Relaxed point defects in Cu2CdGeTeSe3 (Cm)

Each is one defect in a periodic cell, named by the atoms that it adds and removes. Nearby atoms may have rearranged, and its site needn't be the most stable one. Unless it was free, the lattice is the bulk crystal's, which may come from another functional.

One interstitial H atom (Cd6Cu12Ge6HSe18Te6, charge +1), loosely relaxed in r2SCAN+rVV10:
49
Lattice="4.0732 -8.2592 -5.6146 4.2172 -8.2592 5.6212 -8.2904 -8.2592 -0.0066" pbc="T T T"
H -3.118 -14.258 -5.068
Se 2.031 -10.163 -4.409
Se -1.823 -14.293 -4.222
Cd -2.072 -16.682 -2.873
Cd 2.115 -12.382 -2.947
Ge 1.937 -8.284 -2.903
Ge -2.177 -12.252 -2.818
Se 0.1 -16.582 -1.375
Se -4.063 -12.439 -1.364
Se 4.245 -12.433 -1.369
Se 0.087 -8.347 -1.374
Te -0.138 -20.645 -1.313
Te 3.985 -16.532 -1.29
Te -0.125 -12.423 -1.275
Te -4.307 -8.297 -1.309
Te 3.962 -8.274 -1.291
Te -0.162 -4.192 -1.288
Cu -0.446 -22.945 -0.407
Cu -3.988 -6.116 -0.068
Cu 4.203 -18.718 -0.011
Cu 0.04 -14.628 -0.003
Cu -4.129 -14.375 0.038
Cu 4.173 -14.367 0.038
Cu -4.074 -10.473 -0.016
Cu 4.195 -10.473 -0.015
Cu 0.055 -6.39 -0.024
Cu 0.046 -18.5 0.072
Cu 0.053 -10.269 0.063
Cu 0.051 -2.055 0.087
Se 2.137 -18.726 1.199
Se -2.047 -18.406 1.2
Se -2.039 -14.619 1.19
Se 2.091 -14.287 1.205
Se -6.146 -10.551 1.193
Se 2.137 -10.511 1.212
Se -2.036 -10.161 1.211
Se -1.992 -6.367 1.219
Se 2.093 -6.066 1.223
Se 6.22 -14.593 1.276
Cd -1.952 -12.394 2.647
Cd -1.986 -20.583 2.699
Ge -2.109 -16.505 2.688
Cd 2.172 -16.484 2.681
Ge 2.044 -12.397 2.708
Ge -2.111 -8.269 2.709
Cd 2.152 -8.295 2.671
Ge 2.021 -4.171 2.713
Se -3.973 -16.686 4.215
Se 0.176 -12.406 4.222

One interstitial H atom (Cd6Cu12Ge6HSe18Te6, charge -1), relaxed in r2SCAN+rVV10:
49
Lattice="4.0732 -8.2592 -5.6146 4.2172 -8.2592 5.6212 -8.2904 -8.2592 -0.0066" pbc="T T T"
Se -2.182 -14.279 -4.441
Se 2.032 -10.163 -4.431
Cd -2.075 -16.492 -2.968
Ge -2.235 -12.382 -2.95
Cd 2.152 -12.389 -2.901
Ge 1.954 -8.28 -2.922
Te -0.437 -20.66 -1.478
Se 0.066 -16.553 -1.399
Se -4.083 -12.421 -1.401
Te -0.191 -12.41 -1.361
Se 0.053 -8.356 -1.446
Te 3.939 -16.515 -1.273
Te -4.319 -8.269 -1.301
Te 3.98 -8.296 -1.293
Te -0.197 -4.145 -1.323
Se 4.152 -12.4 -1.144
Cu -0.004 -22.745 -0.111
Cu -0.028 -18.583 -0.104
Cu 0.047 -6.397 -0.098
Cu 0.05 -1.91 -0.053
Cu 4.17 -18.718 0.007
Cu 0.013 -14.583 -0.049
Cu -4.062 -14.368 -0.009
Cu -4.096 -10.473 -0.017
Cu 0.006 -10.273 0.003
Cu 4.15 -14.386 0.138
Cu 4.148 -10.407 0.133
Cu -4.137 -6.111 0.051
Se 2.044 -18.767 1.147
Se -6.179 -10.4 1.143
Se 2.108 -6.108 1.11
Se -2.035 -18.394 1.22
Se -2.017 -14.586 1.222
Se 6.264 -14.636 1.216
Se 2.029 -14.293 1.244
Se -2.049 -10.193 1.225
Se -2.031 -6.374 1.186
Se 2.044 -10.473 1.262
H 0.061 -4.135 1.582
Ge 1.435 -4.132 2.422
Cd -2.016 -20.644 2.645
Cd 2.119 -16.559 2.635
Ge -2.128 -16.492 2.698
Ge 1.964 -12.388 2.728
Ge -2.144 -8.265 2.684
Cd 2.104 -8.211 2.684
Cd -2.126 -12.387 2.794
Se -4.014 -16.492 4.185
Se 0.107 -12.425 4.26

One interstitial H atom (Cd6Cu12Ge6HSe18Te6, atomic moments summing to 0.8 μB), relaxed in r2SCAN+rVV10:
49
Lattice="4.0732 -8.2592 -5.6146 4.2172 -8.2592 5.6212 -8.2904 -8.2592 -0.0066" pbc="T T T"
H 0.148 -12.367 -4.515
Se 2.068 -10.131 -4.354
Se -2.203 -14.261 -4.338
Cd -2.072 -16.534 -2.946
Cd 2.046 -12.378 -2.889
Ge 1.95 -8.229 -2.888
Ge -2.271 -12.377 -2.822
Se 0.067 -16.581 -1.383
Se 4.225 -12.481 -1.351
Se 0.073 -8.301 -1.382
Te -0.17 -20.662 -1.304
Se -4.113 -12.377 -1.297
Te 3.974 -8.275 -1.278
Te -0.235 -4.166 -1.283
Te 3.956 -16.771 -1.186
Te -0.21 -12.424 -1.238
Te -4.378 -8.085 -1.192
Cu 0.013 -22.859 -0.012
Cu 0.009 -18.501 0.049
Cu 0.053 -14.635 0.001
Cu 4.22 -14.506 -0.048
Cu -4.147 -14.366 0.048
Cu 4.207 -10.496 -0.02
Cu -4.115 -10.332 -0.049
Cu 0.043 -10.238 0.034
Cu 0.042 -6.358 -0.008
Cu 0.038 -1.979 0.014
Cu 4.191 -19.204 0.26
Cu -4.084 -5.579 0.352
Se -2.05 -14.687 1.173
Se 6.256 -14.594 1.239
Se 2.136 -14.332 1.16
Se -6.188 -10.51 1.199
Se 2.128 -10.483 1.183
Se -2.052 -10.131 1.184
Se 2.037 -18.727 1.315
Se -2.055 -18.432 1.253
Se -1.983 -6.396 1.29
Se 2.075 -6.066 1.252
Cd -2.13 -12.407 2.509
Ge 2.028 -12.41 2.622
Cd -2.021 -20.64 2.729
Ge -2.136 -16.519 2.746
Cd 2.085 -8.288 2.733
Ge 1.998 -4.142 2.721
Cd 2.074 -16.47 2.772
Ge -2.105 -8.309 2.763
Se 0.075 -12.461 3.966
Se -4.023 -16.555 4.238

One Cu vacancy (Cd8Cu15Ge8Se24Te8), relaxed in r2SCAN+rVV10:
63
Lattice="-8.2904 -8.2592 -0.0066 8.2904 -8.2592 0.0066 -24.7271 0 11.2159" pbc="T T T"
Cu -4.128 -10.43 0.008
Cu 4.166 -10.425 0.003
Cu -4.168 -6.076 0.063
Cu 4.194 -6.066 0.066
Se -2.004 -14.685 1.156
Se -6.227 -10.459 1.207
Se 2.084 -10.462 1.229
Se -2.048 -10.177 1.205
Se -2.072 -6.376 1.219
Se 2.072 -6.005 1.22
Se -6.287 -5.929 1.157
Se -2.06 -1.905 1.22
Cd -1.969 -12.475 2.603
Cd -6.162 -8.149 2.592
Ge -6.266 -12.358 2.709
Ge -2.147 -8.284 2.712
Ge -10.45 -8.236 2.687
Cd 2.149 -8.237 2.685
Ge -6.236 -4.125 2.698
Cd -1.979 -4.135 2.671
Se -8.128 -12.391 4.239
Se -12.295 -8.26 4.243
Se -4.034 -8.258 4.214
Se -8.127 -4.119 4.207
Te -12.515 -12.385 4.329
Te -8.4 -8.262 4.293
Te -16.698 -8.248 4.318
Te -12.504 -4.126 4.291
Cu -12.346 -14.578 5.62
Cu -16.498 -10.44 5.606
Cu -8.197 -10.432 5.616
Cu -12.335 -10.208 5.631
Cu -12.356 -6.298 5.619
Cu -16.496 -6.075 5.645
Cu -8.205 -6.075 5.59
Cu -12.36 -1.948 5.607
Se -14.442 -14.637 6.822
Se -18.584 -10.463 6.829
Se -10.274 -10.481 6.846
Se -14.431 -10.165 6.823
Se -18.588 -6.009 6.848
Se -10.284 -6.012 6.824
Se -14.428 -6.365 6.85
Se -14.433 -1.937 6.852
Ge -18.662 -12.37 8.319
Cd -14.362 -12.397 8.281
Ge -22.771 -8.278 8.32
Ge -14.519 -8.28 8.345
Cd -18.407 -8.245 8.332
Cd -10.19 -8.243 8.293
Ge -18.608 -4.108 8.366
Cd -14.454 -4.147 8.377
Se -20.519 -12.394 9.848
Se -20.519 -4.128 9.842
Se -24.631 -8.294 9.85
Te -29.033 -8.246 9.913
Te -20.733 -8.235 9.92
Se -16.3 -8.14 9.891
Te -24.916 -4.118 9.922
Te -24.963 -12.588 10.041
Cu -24.694 -10.32 11.149
Cu -24.715 -6.316 11.21
Cu -24.715 -1.888 11.157
